Relaxed crystal structures

CoPS4 (C2/m), relaxed in r2SCAN+rVV10:
{"group": "C2/m", "cell": {"a": 10.704, "b": 6.956, "c": 5.984, "beta": 91.72}, "sites": [["Co", "4g", 0, 0.254, 0], ["P", "4i", 0.2912, 0, 0.1547], ["S", "4i", 0.0982, 0, 0.184], ["S", "4i", 0.1148, 0.5, 0.1502], ["S", "8j", 0.138, 0.2544, 0.7151]]}

NiP2S6 (P2), relaxed in r2SCAN+rVV10:
{"group": "P2", "cell": {"a": 4.457, "b": 7.856, "c": 5.599, "beta": 88.52}, "sites": [["Ni", "1a", 0, 0.644, 0], ["P", "1a", 0, 0.0077, 0], ["P", "1c", 0.5, 0.3339, 0], ["S", "2e", 0.2554, 0.1615, 0.2292], ["S", "2e", 0.7402, 0.4648, 0.2348], ["S", "2e", 0.7879, 0.8451, 0.222]]}

TiP2S7 (C2), relaxed in r2SCAN+rVV10:
{"group": "C2", "cell": {"a": 8.515, "b": 9.477, "c": 6.238, "beta": 83.32}, "sites": [["Ti", "2a", 0, 0, 0], ["P", "4c", 0.8072, 0.3574, 0.0828], ["S", "2a", 0, 0.4961, 0], ["S", "4c", 0.8679, 0.1837, 0.2411], ["S", "4c", 0.6871, 0.3285, 0.825], ["S", "4c", 0.665, 0.483, 0.2865]]}

SnP2S7 (C2), relaxed in r2SCAN+rVV10:
{"group": "C2", "cell": {"a": 8.72, "b": 9.745, "c": 6.269, "beta": 81.43}, "sites": [["Sn", "2a", 0, 0, 0], ["P", "4c", 0.8044, 0.3469, 0.0839], ["S", "2a", 0, 0.4757, 0], ["S", "4c", 0.8502, 0.178, 0.2529], ["S", "4c", 0.6936, 0.3141, 0.8262], ["S", "4c", 0.6685, 0.4728, 0.2934]]}

SnP2S7 (C2), relaxed in r2SCAN:
{"group": "C2", "cell": {"a": 8.756, "b": 9.81, "c": 6.569, "beta": 81.61}, "sites": [["Sn", "2a", 0, 0, 0], ["P", "4c", 0.8039, 0.3465, 0.0806], ["S", "2a", 0, 0.473, 0], ["S", "4c", 0.8494, 0.1774, 0.2399], ["S", "4c", 0.6926, 0.3157, 0.8345], ["S", "4c", 0.6695, 0.4718, 0.2808]]}

ZrP2S7 (C2), relaxed in r2SCAN+rVV10:
{"group": "C2", "cell": {"a": 8.685, "b": 9.708, "c": 6.322, "beta": 82.87}, "sites": [["Zr", "2a", 0, 0, 0], ["P", "4c", 0.8111, 0.3575, 0.0921], ["S", "2a", 0, 0.4924, 0], ["S", "4c", 0.8752, 0.1913, 0.2535], ["S", "4c", 0.6989, 0.3223, 0.8351], ["S", "4c", 0.6733, 0.4798, 0.2966]]}

PtP2S7 (C2), relaxed in rev-vdW-DF2:
{"group": "C2", "cell": {"a": 8.787, "b": 9.388, "c": 6.101, "beta": 80.55}, "sites": [["Pt", "2a", 0, 0, 0], ["P", "4c", 0.8002, 0.3441, 0.0774], ["S", "2a", 0, 0.475, 0], ["S", "4c", 0.8361, 0.1616, 0.2412], ["S", "4c", 0.6744, 0.321, 0.8212], ["S", "4c", 0.6599, 0.4816, 0.2808]]}

HfP2S7 (C2), relaxed in r2SCAN+rVV10:
{"group": "C2", "cell": {"a": 8.654, "b": 9.687, "c": 6.308, "beta": 82.9}, "sites": [["Hf", "2a", 0, 0, 0], ["P", "4c", 0.8092, 0.3563, 0.0889], ["S", "2a", 0, 0.4906, 0], ["S", "4c", 0.8705, 0.1881, 0.2497], ["S", "4c", 0.6958, 0.323, 0.8315], ["S", "4c", 0.6716, 0.4795, 0.2942]]}
